Relaxed structures from a DFT study of the aqueous equilibrium [Bi(C3H4N2)(H2O)7]³⁺ ⇌ [Bi(C3H4N2)(OH)(H2O)4]²⁺ + 2 H2O + H⁺; ligand, in any protonation state: pyrazole

They can include metastable forms and fragments. Learned potentials proposed many of the starting structures.

A dissolved species (1 Bi, 3 C, 18 H, 2 N and 7 O atoms, charge +3, singlet), relaxed in B3LYP-D4 in a continuum of water:
31
pbc="F F F"
Bi -0.606 0.139 0.57
C 2.721 -0.252 -2.513
C 2.214 -1.534 -2.711
C 1.134 -1.638 -1.82
N 1.001 -0.496 -1.131
N 1.967 0.332 -1.563
H 3.553 0.279 -2.972
H 2.578 -2.287 -3.405
H 0.454 -2.469 -1.642
O -1.797 -0.711 2.746
O 0.712 2.27 0.091
O -1.592 1.17 -1.541
O 1.267 0.328 2.232
O -2.22 2.035 1.354
O 0 -2.249 1.106
O -2.404 -1.318 -0.352
H -1.552 -0.187 3.527
H -0.374 -2.446 1.983
H -2.374 1.989 2.312
H -2.164 1.927 -1.33
H -2.603 -1.065 -1.27
H 1.034 2.712 0.895
H 1.5 -0.538 2.608
H 2.028 1.273 -1.17
H -2.15 -2.257 -0.383
H -0.921 1.52 -2.151
H 0.167 2.929 -0.372
H -1.855 2.922 1.196
H 2.09 0.667 1.839
H -2.763 -0.628 2.68
H 0.954 -2.418 1.182

A dissolved species (1 Bi, 3 C, 16 H, 2 N and 6 O atoms, charge +3, singlet), relaxed in B3LYP-D4 in a continuum of water:
28
pbc="F F F"
Bi 0.743 -0.837 0.068
C -1.451 3.063 -0.034
C -2.562 2.299 0.32
C -2.087 0.983 0.407
N -0.775 0.96 0.123
N -0.406 2.226 -0.142
H -1.332 4.13 -0.213
H -3.576 2.65 0.491
H -2.611 0.063 0.657
O 0.998 -0.476 -2.383
O -1.264 -1.863 -0.929
O -0.627 -1.885 1.823
O 2.22 1.191 -0.334
O 1.357 0.119 2.346
O 1.387 -3.304 -0.623
H 0.573 2.425 -0.365
H 0.872 0.452 -2.648
H 0.359 -0.986 -2.909
H -1.034 -2.735 -1.297
H -1.652 -1.359 -1.664
H -1.559 -2.002 1.567
H -0.635 -1.355 2.64
H 2.766 1.13 -1.137
H 2.841 1.342 0.399
H 2.239 -0.172 2.634
H 1.395 1.091 2.351
H 2.107 -3.321 -1.275
H 1.716 -3.827 0.127

A dissolved species (1 Bi, 3 C, 14 H, 2 N and 5 O atoms, charge +3, singlet), relaxed in B3LYP-D4 in a continuum of water:
25
pbc="F F F"
Bi 0.924 -0.809 -0.855
C -0.176 1.182 1.555
C -1.355 1.755 2.043
C -2.366 1.286 1.205
N -1.794 0.489 0.289
N -0.465 0.414 0.489
H 0.849 1.274 1.905
H -1.461 2.423 2.894
H -3.44 1.46 1.196
O 0.262 0.787 -2.65
O -1.324 -1.364 -1.777
O 2.196 -1.07 1.24
O 2.371 1.159 -0.489
O -0.146 -2.637 0.451
H -2.219 -0.036 -0.48
H -0.579 1.252 -2.491
H 0.921 1.486 -2.802
H -1.6 -2.274 -1.573
H -1.403 -1.26 -2.741
H 3.032 -0.572 1.25
H 2.429 -1.994 1.436
H 3.197 1.092 -0.999
H 1.969 2.006 -0.75
H -0.048 -2.538 1.414
H 0.226 -3.511 0.24

A dissolved species (1 Bi, 3 C, 18 H, 2 N and 7 O atoms, charge +3, singlet), relaxed in B3LYP-D4 in a continuum of water:
31
pbc="F F F"
Bi -0.265 0.784 0.168
C 1.526 -3.315 -0.678
C 0.231 -3.787 -0.482
C -0.539 -2.641 -0.227
N 0.24 -1.551 -0.27
N 1.486 -1.976 -0.541
H 2.459 -3.826 -0.904
H -0.107 -4.819 -0.519
H -1.602 -2.546 -0.015
O -1.885 2.731 -0.51
O 0.394 2.875 1.594
O -2.272 -0.078 -1.092
O 0.283 1.247 -2.241
O 0.776 -0.061 2.329
O 2.255 0.745 -0.159
O -2.064 0.3 1.82
H 2.243 -1.292 -0.604
H -1.44 3.399 -1.058
H -2.217 3.22 0.261
H 1.355 2.974 1.696
H 0.1 3.691 1.157
H -2.776 0.705 -1.372
H -2.051 -0.553 -1.911
H 0.96 0.648 -2.599
H -0.494 1.13 -2.815
H 1.599 -0.562 2.202
H 1.01 0.67 2.925
H 2.735 0.957 0.659
H 2.575 1.377 -0.825
H -1.729 -0.217 2.573
H -2.785 -0.229 1.438

A dissolved species (1 Bi, 3 C, 20 H, 2 N and 8 O atoms, charge +3, singlet), relaxed in B3LYP-D4 in a continuum of water:
34
pbc="F F F"
Bi -0.429 -0.334 0.418
C 1.688 2.781 -2.212
C 2.489 1.719 -2.626
C 2.015 0.609 -1.906
N 1.001 0.977 -1.11
N 0.819 2.292 -1.309
H 1.674 3.832 -2.492
H 3.3 1.746 -3.349
H 2.355 -0.424 -1.926
O -2.343 -0.048 2.226
O -1.762 -0.06 -1.731
O -0.35 -2.13 2.355
O -2.419 -2.086 0.064
O 0.324 -2.266 -1.022
O 0.575 1.2 2.153
O -1.47 2.005 0.249
O 2.012 -0.943 1.07
H 0.055 2.761 -0.816
H -2.345 0.802 2.694
H -2.122 -0.713 2.9
H -2.332 -0.848 -1.767
H -1.223 -0.082 -2.539
H -0.363 -3.037 2.007
H 0.451 -2.082 2.902
H -3.037 -2.068 0.812
H -2.086 -2.997 0.028
H -0.004 -2.187 -1.934
H 1.291 -2.322 -1.099
H -0.012 1.326 2.917
H 1.366 0.752 2.5
H -1.651 2.417 1.11
H -2.319 1.984 -0.223
H 2.127 -1.9 1.192
H 2.724 -0.675 0.466

A dissolved species (1 Bi, 3 C, 20 H, 2 N and 8 O atoms, charge +3, singlet), relaxed in B3LYP-D4 in a continuum of water:
34
pbc="F F F"
Bi -0.411 -0.006 0.583
C 2.728 0.86 -2.661
C 2.325 -0.356 -3.205
C 1.321 -0.823 -2.341
N 1.134 0.049 -1.34
N 1.993 1.059 -1.55
H 3.472 1.588 -2.978
H 2.704 -0.836 -4.104
H 0.733 -1.738 -2.39
O -0.723 1.315 2.885
O -1.685 -1.711 -0.771
O 1.795 0.174 1.794
O 0.919 -2.244 0.653
O -1.158 -1.535 2.595
O 0.454 2.384 0.406
O -1.56 1.318 -1.302
O -2.978 0.273 1.134
H 1.979 1.861 -0.917
H -1.064 0.635 3.489
H -1.423 1.986 2.84
H -2.087 -1.306 -1.558
H -1.118 -2.424 -1.11
H 1.664 0.619 2.649
H 2.101 -0.723 2.01
H 0.342 -3.025 0.673
H 1.529 -2.397 -0.088
H -0.734 -2.403 2.689
H -2.109 -1.719 2.514
H -0.205 2.951 -0.029
H 0.619 2.782 1.276
H -1.25 1.069 -2.189
H -2.522 1.186 -1.32
H -3.546 -0.065 0.423
H -3.237 1.203 1.241

A dissolved species with 12 outer waters (1 Bi, 3 C, 42 H, 2 N and 19 O atoms, charge +3, singlet), relaxed in B3LYP-D4 in a continuum of water:
67
pbc="F F F"
Bi 0.098 0.325 -0.146
C 1.226 -4.032 0.625
C -0.027 -4.335 0.096
C -0.531 -3.106 -0.366
N 0.357 -2.131 -0.133
N 1.407 -2.708 0.47
H 1.991 -4.653 1.084
H -0.505 -5.31 0.047
H -1.483 -2.879 -0.839
O -1.53 2.292 -0.664
O 1.007 2.486 1.136
O -0.945 -0.502 -2.227
O 1.231 1.624 -2.12
O 0.366 -0.281 2.312
O 2.575 -0.218 0.011
O -2.108 -0.282 0.723
H 2.219 -2.128 0.694
H -0.957 3.063 -0.868
H -2.005 2.527 0.18
H 1.95 2.329 1.379
H 0.982 3.223 0.484
H -1.89 -0.748 -2.047
H -0.982 0.212 -2.906
H 2.042 1.143 -2.404
H 0.625 1.64 -2.896
H 1.292 -0.402 2.65
H -0.006 0.489 2.806
H 3.027 0.468 0.559
H 2.984 -0.175 -0.884
H -2.062 -1.038 1.36
H -2.716 -0.549 -0.016
O 2.866 -0.565 3.318
H 2.91 -0.659 4.282
H 3.382 -1.324 2.942
O -2.801 2.9 1.638
H -2.139 2.605 2.307
H -3.56 2.308 1.754
O -3.8 1.831 -2.2
H -2.954 2.054 -1.743
H -3.622 1.97 -3.142
O -0.767 1.577 -4.008
H -0.643 1.42 -4.957
H -1.411 2.301 -3.943
O -1.605 -2.151 2.671
H -0.765 -1.636 2.667
H -1.371 -3.015 2.297
O 3.481 1.595 1.823
H 3.395 0.91 2.532
H 4.361 1.991 1.91
O 3.453 0.069 -2.582
H 4.323 0.449 -2.783
H 3.356 -0.686 -3.184
O -0.674 2.096 3.188
H -0.021 2.443 2.528
H -0.463 2.523 4.031
O 0.604 4.053 -1.06
H 0.855 4.915 -1.423
H 1.045 3.366 -1.609
O -3.505 -0.799 -1.497
H -4.206 -1.462 -1.7
H -3.808 0.087 -1.812
O -5.44 -2.665 -2.048
H -5.132 -3.365 -2.646
H -5.738 -3.138 -1.254
O 4.327 -2.57 2.195
H 4.556 -2.342 1.28
H 3.879 -3.429 2.128

A dissolved species with 12 outer waters (1 Bi, 3 C, 44 H, 2 N and 20 O atoms, charge +3, singlet), relaxed in B3LYP-D4 in a continuum of water:
70
pbc="F F F"
Bi -0.272 -0.039 -0.161
C 1.382 2.812 -3.266
C 2.467 1.944 -3.359
C 2.221 0.95 -2.396
N 1.066 1.204 -1.766
N 0.571 2.327 -2.309
H 1.134 3.726 -3.801
H 3.319 2.021 -4.029
H 2.807 0.077 -2.126
O -1.827 0.331 2.232
O -1.651 0.237 -2.343
O -0.495 -1.984 1.706
O -2.914 -1.11 -0.411
O -0.15 -2.236 -1.528
O 1.02 1.4 1.368
O -1.323 2.226 -0.293
O 2.014 -0.957 -0.057
H -0.304 2.699 -1.925
H -1.411 1.023 2.792
H -1.44 -0.528 2.492
H -2.374 -0.342 -2.027
H -1.196 -0.246 -3.068
H -1.051 -2.665 1.256
H 0.305 -2.467 2.007
H -3.557 -0.724 0.222
H -2.804 -2.053 -0.165
H -0.003 -2.014 -2.476
H 0.596 -2.808 -1.241
H 0.533 1.711 2.173
H 1.883 1.017 1.675
H -1.109 2.927 0.367
H -2.314 2.22 -0.397
H 2.095 -1.94 -0.085
H 2.632 -0.609 0.626
O 3.48 0.414 1.767
H 3.989 1.202 1.438
H 3.858 0.163 2.622
O 1.637 -3.633 2.454
H 1.345 -4.39 2.987
H 2.428 -3.295 2.904
O 2.004 3.798 0.417
H 1.905 3.915 -0.541
H 1.633 2.905 0.613
O 4.567 2.691 0.794
H 3.73 3.177 0.611
H 4.992 2.587 -0.072
O -0.598 4.308 1.399
H -1.03 5.17 1.3
H 0.325 4.42 1.081
O -2.791 -6.247 0.361
H -3.597 -6.454 -0.138
H -2.137 -6.89 0.042
O -4.368 0.365 1.427
H -3.507 0.384 1.92
H -5.063 0.16 2.069
O -1.99 -3.632 0.116
H -1.42 -3.527 -0.669
H -2.265 -4.579 0.16
O -0.493 2.443 3.354
H -0.601 3.275 2.835
H -0.133 2.688 4.219
O 1.881 -3.658 -0.271
H 1.831 -3.84 0.697
H 2.638 -4.159 -0.611
O -3.995 2.25 -0.517
H -4.287 1.873 -1.361
H -4.272 1.596 0.168
O -0.027 -1.2 -4.071
H -0.295 -1.692 -4.863
H 0.779 -0.719 -4.323

A dissolved species (1 Bi, 3 C, 15 H, 2 N and 6 O atoms, charge +2, singlet), relaxed in B3LYP-D4 in a continuum of water:
27
pbc="F F F"
Bi -0.078 -0.938 0.486
C -0.437 3.04 -1.621
C 0.703 2.673 -2.332
C 1.041 1.4 -1.845
N 0.163 1.027 -0.904
N -0.722 2.028 -0.782
H -1.056 3.934 -1.652
H 1.217 3.249 -3.098
H 1.862 0.742 -2.124
O -1.824 -2.862 0.771
O -1.198 -1.474 -1.73
O -0.032 -1.793 2.961
O -1.715 0.316 1.092
O 2.473 -1.293 -0.581
O 1.411 0.582 1.839
H -1.481 1.919 -0.102
H -2.709 -2.614 0.457
H -1.943 -3.091 1.708
H -1.268 -2.43 -1.888
H -0.718 -1.118 -2.497
H 0.743 -1.442 3.431
H -0.796 -1.461 3.462
H -2.32 -0.172 1.673
H 3.062 -0.535 -0.437
H 2.889 -2.022 -0.093
H 1.836 1.269 1.299
H 0.896 1.065 2.507

A dissolved species (1 Bi, 3 C, 13 H, 2 N and 5 O atoms, charge +2, singlet), relaxed in B3LYP-D4 in a continuum of water:
24
pbc="F F F"
Bi -0.886 -0.745 -0.046
C 2.204 2.521 -0.588
C 1.52 2.817 -1.764
C 0.458 1.899 -1.807
N 0.501 1.106 -0.729
N 1.561 1.493 -0.003
H 3.088 2.961 -0.132
H 1.76 3.592 -2.489
H -0.326 1.769 -2.552
O -2.096 1.311 0.761
O -2.564 -1.354 1.816
O 0.49 -0.561 1.551
O -0.716 -3.249 0.593
O 0.938 -1.725 -1.499
H 1.762 1.006 0.873
H -1.589 2.132 0.649
H -2.32 1.272 1.707
H -2.522 -2.316 1.944
H -3.487 -1.166 1.574
H 0.331 -1.24 2.226
H -1.082 -3.828 -0.097
H 0.205 -3.538 0.703
H 0.936 -2.696 -1.465
H 1.834 -1.461 -1.226

A dissolved species (1 Bi, 3 C, 11 H, 2 N and 4 O atoms, charge +2, singlet), relaxed in B3LYP-D4 in a continuum of water:
21
pbc="F F F"
Bi 1.118 0.501 0.539
C -2.932 -0.355 -1.196
C -3.26 0.923 -0.748
C -2.089 1.409 -0.146
N -1.123 0.483 -0.229
N -1.647 -0.577 -0.865
H -3.513 -1.111 -1.72
H -4.216 1.43 -0.846
H -1.893 2.365 0.337
O 0.177 -0.652 2.498
O 0.963 -1.389 -0.396
O 3.463 -0.322 1.09
O 1.668 1.287 -1.737
H -1.056 -1.395 -1.03
H 0.722 -0.552 3.298
H 0.097 -1.612 2.353
H 1.793 -1.889 -0.338
H 3.494 -1.236 1.419
H 3.885 0.215 1.782
H 2.404 1.924 -1.752
H 1.945 0.553 -2.314

A dissolved species (1 Bi, 3 C, 9 H, 2 N and 3 O atoms, charge +2, singlet), relaxed in B3LYP-D4 in a continuum of water:
18
pbc="F F F"
Bi -0.062 -1.479 -1.334
C -0.01 1.752 1.629
C -1.36 1.46 1.821
C -1.633 0.395 0.952
N -0.513 0.073 0.284
N 0.459 0.901 0.702
H 0.642 2.497 2.082
H -2.05 1.954 2.499
H -2.558 -0.15 0.771
O 1.913 -0.787 -1.075
O -0.448 0.465 -2.759
O 0.393 -2.784 0.659
H -0.396 0.26 -3.709
H 1.074 -2.395 1.238
H 2.275 -0.47 -1.921
H 0.698 -3.687 0.462
H 0.177 1.196 -2.609
H 1.399 0.798 0.308

A dissolved species (1 Bi, 3 C, 11 H, 2 N and 4 O atoms, charge +2, singlet), relaxed in B3LYP-D4 in a continuum of water:
21
pbc="F F F"
Bi -1.315 -0.748 -0.848
C 1.658 0.749 -0.27
C 2.245 1.57 0.702
C 1.265 1.736 1.681
N 0.184 1.044 1.288
N 0.408 0.44 0.109
H 2.061 0.371 -1.207
H 3.247 1.99 0.695
H 1.263 2.289 2.618
O -0.66 -2.47 0.751
O -1.568 1.492 -1.864
O 0.853 -1.85 -1.902
O -2.334 0.095 0.849
H -1.357 -2.665 1.402
H -0.442 -3.319 0.329
H -2.308 1.535 -2.494
H -1.741 2.193 -1.21
H 0.599 -2.642 -2.405
H 1.518 -2.159 -1.265
H -2.831 -0.585 1.333
H -0.747 0.934 1.71

A dissolved species (1 Bi, 3 C, 13 H, 2 N and 5 O atoms, charge +2, singlet), relaxed in B3LYP-D4 in a continuum of water:
24
pbc="F F F"
Bi 0.018 -0.557 1.38
C 0.872 0.116 -1.733
C 0.368 0.843 -2.805
C -0.827 1.41 -2.316
N -1.034 1.054 -1.043
N 0.013 0.263 -0.695
H 1.771 -0.489 -1.639
H 0.803 0.948 -3.797
H -1.541 2.057 -2.827
O 1.801 1.148 1.777
O -2.382 -0.791 0.663
O -0.376 -2.801 0.362
O -1.013 1.71 1.607
O 2.168 -1.565 0.7
H 2.379 0.926 2.527
H 1.386 1.998 2.009
H -2.472 -0.1 -0.028
H -3.011 -0.547 1.364
H 0.197 -2.997 -0.4
H -1.286 -2.836 0.02
H -1.815 1.694 2.157
H -1.322 1.848 0.677
H 2.932 -0.973 0.817
H 2.37 -2.361 1.223

A dissolved species (1 Bi, 3 C, 9 H, 2 N and 3 O atoms, charge +2, singlet), relaxed in B3LYP-D4 in a continuum of water:
18
pbc="F F F"
Bi -1.917 -0.098 -0.436
C 1.694 1.403 1.548
C 1.871 0.09 1.99
C 0.803 -0.629 1.445
N 0.034 0.203 0.716
N 0.587 1.428 0.794
H 2.274 2.308 1.717
H 2.669 -0.29 2.622
H 0.547 -1.682 1.531
O -1.553 1.978 -0.762
O -0.935 -2.487 -0.367
O -0.653 -0.347 -2.391
H -0.08 -2.605 -0.814
H -0.792 0.383 -3.024
H -2.306 2.419 -1.19
H -0.831 -1.175 -2.874
H 0.128 2.203 0.302
H -1.542 -3.105 -0.808

A dissolved species (1 Bi, 3 C, 15 H, 2 N and 6 O atoms, charge +2, singlet), relaxed in B3LYP-D4 in a continuum of water:
27
pbc="F F F"
Bi -0.498 -0.841 0.362
C 2.062 2.152 -1.862
C 2.39 2.662 -0.608
C 1.698 1.849 0.306
N 1.003 0.914 -0.355
N 1.232 1.111 -1.662
H 2.357 2.45 -2.866
H 3.039 3.505 -0.388
H 1.668 1.889 1.393
O -0.299 -1.198 -1.729
O -1.1 1.295 2.276
O -2.915 -1.715 0.031
O -0.501 -3.453 0.546
O 1.855 -1.7 0.768
O -2.08 1.025 -0.279
H 0.794 0.475 -2.334
H -0.96 -1.839 -2.036
H -1.583 1.055 3.082
H -0.368 1.855 2.577
H -3.256 -2.179 0.813
H -3.492 -0.94 -0.079
H -1.361 -3.824 0.287
H -0.367 -3.748 1.462
H 2.528 -1.298 0.194
H 1.924 -2.658 0.615
H -1.988 1.589 0.516
H -1.782 1.565 -1.03

A dissolved species (1 Bi, 3 C, 15 H, 2 N and 6 O atoms, charge +2, singlet), relaxed in B3LYP-D4 in a continuum of water:
27
pbc="F F F"
Bi -0.536 -0.716 0.432
C 1.888 2.228 -1.969
C 2.465 2.61 -0.76
C 1.845 1.803 0.209
N 0.955 0.993 -0.38
N 0.994 1.261 -1.694
H 2.049 2.569 -2.99
H 3.228 3.368 -0.604
H 1.993 1.769 1.286
O -0.704 -0.881 -1.702
O -0.2 0.936 2.664
O -3.025 -1.493 0.365
O -0.59 -3.38 0.364
O 1.773 -1.762 0.365
O -2.06 1.263 0.247
H 0.386 0.716 -2.314
H -1.499 -1.384 -1.942
H -0.809 0.626 3.353
H 0.683 0.815 3.048
H -3.148 -2.34 0.824
H -3.616 -0.869 0.817
H -1.173 -3.757 1.043
H -0.955 -3.694 -0.48
H 2.316 -1.504 -0.399
H 1.638 -2.722 0.278
H -1.644 2.06 0.62
H -2.253 1.483 -0.68

A dissolved species with 12 outer waters (1 Bi, 3 C, 39 H, 2 N and 18 O atoms, charge +2, singlet), relaxed in B3LYP-D4 in a continuum of water:
63
pbc="F F F"
Bi 0.284 -0.519 -0.276
C 0.457 3.922 -1.121
C 1.432 3.672 -2.085
C 1.574 2.271 -2.101
N 0.744 1.72 -1.209
N 0.079 2.729 -0.627
H 0.014 4.847 -0.76
H 1.959 4.4 -2.697
H 2.233 1.65 -2.701
O -1.308 -2.665 -0.535
O -1.19 -0.203 -2.333
O 0.343 -1.929 1.94
O -1.166 0.728 0.777
O 2.197 -0.912 -2.172
O 2.005 0.418 1.16
H -0.606 2.476 0.096
H -2.141 -2.475 -0.021
H -0.848 -3.408 -0.076
H -1.56 -1.064 -2.65
H -0.588 0.071 -3.067
H 1.022 -1.724 2.634
H -0.532 -1.858 2.398
H -2.04 0.668 0.335
H 2.347 -1.867 -2.245
H 1.748 -0.653 -3.014
H 2.476 1.221 0.834
H 1.687 0.665 2.072
O -0.17 -2.555 -5.172
H -0.644 -2.621 -6.015
H -0.855 -2.698 -4.477
O 1.279 1.213 3.641
H 0.293 1.256 3.631
H 1.612 2.138 3.549
O -3.463 0.412 -0.817
H -4.048 1.157 -1.022
H -2.81 0.366 -1.547
O -1.989 -2.711 -3.103
H -1.775 -2.91 -2.153
H -2.927 -2.921 -3.223
O 2.157 -1.361 3.904
H 1.926 -0.408 3.996
H 1.914 -1.768 4.749
O -3.533 -1.925 0.782
H -3.623 -1.065 0.322
H -3.128 -1.726 1.656
O 0.682 -0.134 -4.318
H 0.396 -0.967 -4.776
H 0.962 0.485 -5.009
O 2.383 3.669 3.103
H 1.751 4.389 2.955
H 2.736 3.45 2.211
O -1.427 1.029 3.351
H -2.042 1.75 3.552
H -1.363 0.98 2.346
O 0.297 -4.417 0.839
H -0.111 -5.064 1.434
H 0.425 -3.604 1.385
O 3.377 2.753 0.658
H 3.169 3.266 -0.14
H 4.341 2.646 0.646
O -2.103 -1.585 3.146
H -2.33 -2.065 3.956
H -1.977 -0.639 3.407

A dissolved species with 12 outer waters (1 Bi, 3 C, 37 H, 2 N and 17 O atoms, charge +2, singlet), relaxed in B3LYP-D4 in a continuum of water:
60
pbc="F F F"
Bi -0.9 0.428 -0.179
C 1.995 3.97 -0.066
C 1.691 4.159 -1.412
C 0.77 3.138 -1.721
N 0.536 2.394 -0.637
N 1.281 2.906 0.351
H 2.654 4.507 0.612
H 2.085 4.925 -2.076
H 0.272 2.911 -2.661
O -2.312 2.435 0.325
O -2.885 -0.362 1.166
O 0.144 0.7 1.661
O -0.851 -2.06 0.195
O 1.351 -0.345 -1.04
H 1.229 2.459 1.27
H -1.905 3.333 0.24
H -2.678 2.384 1.238
H -2.608 -1.078 1.788
H -3.223 0.355 1.748
H -0.403 0.55 2.466
H -0.996 -2.447 -0.703
H 0.034 -2.379 0.483
H 1.397 -1.302 -1.303
H 1.985 -0.259 -0.291
O -1.237 -0.512 -3.724
H -0.304 -0.175 -3.762
H -1.745 0.188 -3.285
O -3.257 1.827 2.82
H -2.607 1.407 3.434
H -4.03 2.075 3.348
O 1.382 0.294 -3.747
H 1.487 0.266 -2.772
H 1.872 -0.499 -4.052
O -1.329 0.329 3.998
H -0.883 0.36 4.857
H -1.605 -0.612 3.856
O 2.522 -0.414 1.422
H 3.241 0.036 1.89
H 1.67 0.042 1.675
O -2.116 -2.128 3.17
H -1.388 -2.793 3.049
H -2.828 -2.595 3.634
O 1.697 -3.004 0.938
H 2.11 -2.139 1.164
H 1.86 -3.129 -0.019
O -0.117 -3.949 2.829
H 0.563 -3.667 2.177
H 0.375 -4.143 3.642
O -1.114 -2.86 -2.39
H -1.738 -3.506 -2.752
H -1.234 -2.02 -2.908
O 1.594 -2.917 -1.895
H 0.657 -3.063 -2.159
H 2.075 -2.747 -2.734
O 2.757 -2.12 -4.321
H 2.495 -2.634 -5.102
H 3.724 -2.056 -4.379
O -1.42 5.017 0.121
H -1.139 5.365 0.981
H -0.653 5.155 -0.458

A dissolved species with 12 outer waters (1 Bi, 3 C, 41 H, 2 N and 19 O atoms, charge +2, singlet), relaxed in B3LYP-D4 in a continuum of water:
66
pbc="F F F"
Bi -0.355 -0.101 0.003
C 0.439 3.829 -2.398
C 1.021 2.936 -3.293
C 0.805 1.669 -2.723
N 0.138 1.787 -1.569
N -0.077 3.101 -1.388
H 0.352 4.913 -2.407
H 1.528 3.169 -4.226
H 1.1 0.688 -3.086
O -2.158 -1.815 0.683
O -1.473 -0.673 -2.068
O -0.082 -0.958 2.526
O -2.108 1.192 0.502
O 2.339 -0.321 -0.548
O 0.951 1.747 1.38
H -0.531 3.441 -0.526
H -2.89 -1.869 0.025
H -2.562 -1.444 1.497
H -0.939 -0.837 -2.892
H -2.211 -0.057 -2.265
H 0.197 -1.894 2.375
H 0.697 -0.528 2.956
H -2.54 0.805 1.286
H 2.711 0.586 -0.522
H 2.707 -0.792 0.248
H 1.676 2.094 0.809
H 0.329 2.495 1.522
O 0.243 -2.747 -0.806
H 0.919 -2.666 -1.514
H -0.564 -3.127 -1.229
O -0.015 -1.397 -4.196
H 0.182 -0.705 -4.845
H 0.845 -1.585 -3.748
O 3.072 2.355 -0.27
H 2.957 2.919 -1.051
H 3.922 2.619 0.117
O -2.687 -0.35 2.978
H -3.121 -0.665 3.785
H -1.729 -0.561 3.076
O 0.991 -3.328 1.697
H 0.705 -3.263 0.748
H 0.869 -4.251 1.965
O 2.166 0.336 3.364
H 2.338 0.732 4.25
H 1.833 1.05 2.775
O 2.162 -1.963 -2.653
H 2.99 -2.41 -2.883
H 2.38 -1.296 -1.95
O -3.696 0.777 -1.605
H -4.203 1.549 -1.895
H -3.189 1.044 -0.786
O -4.123 -1.935 -1.251
H -5.013 -2.19 -0.966
H -4.159 -0.968 -1.438
O -1.131 3.51 1.211
H -1.659 2.677 1.024
H -1.699 4.113 1.712
O 2.696 1.314 5.891
H 1.902 1.558 6.393
H 3.247 2.113 5.906
O 3.204 -1.616 1.681
H 2.514 -2.313 1.751
H 2.944 -0.95 2.356
O -2.042 -3.759 -2.007
H -2.319 -4.626 -1.677
H -2.795 -3.161 -1.81
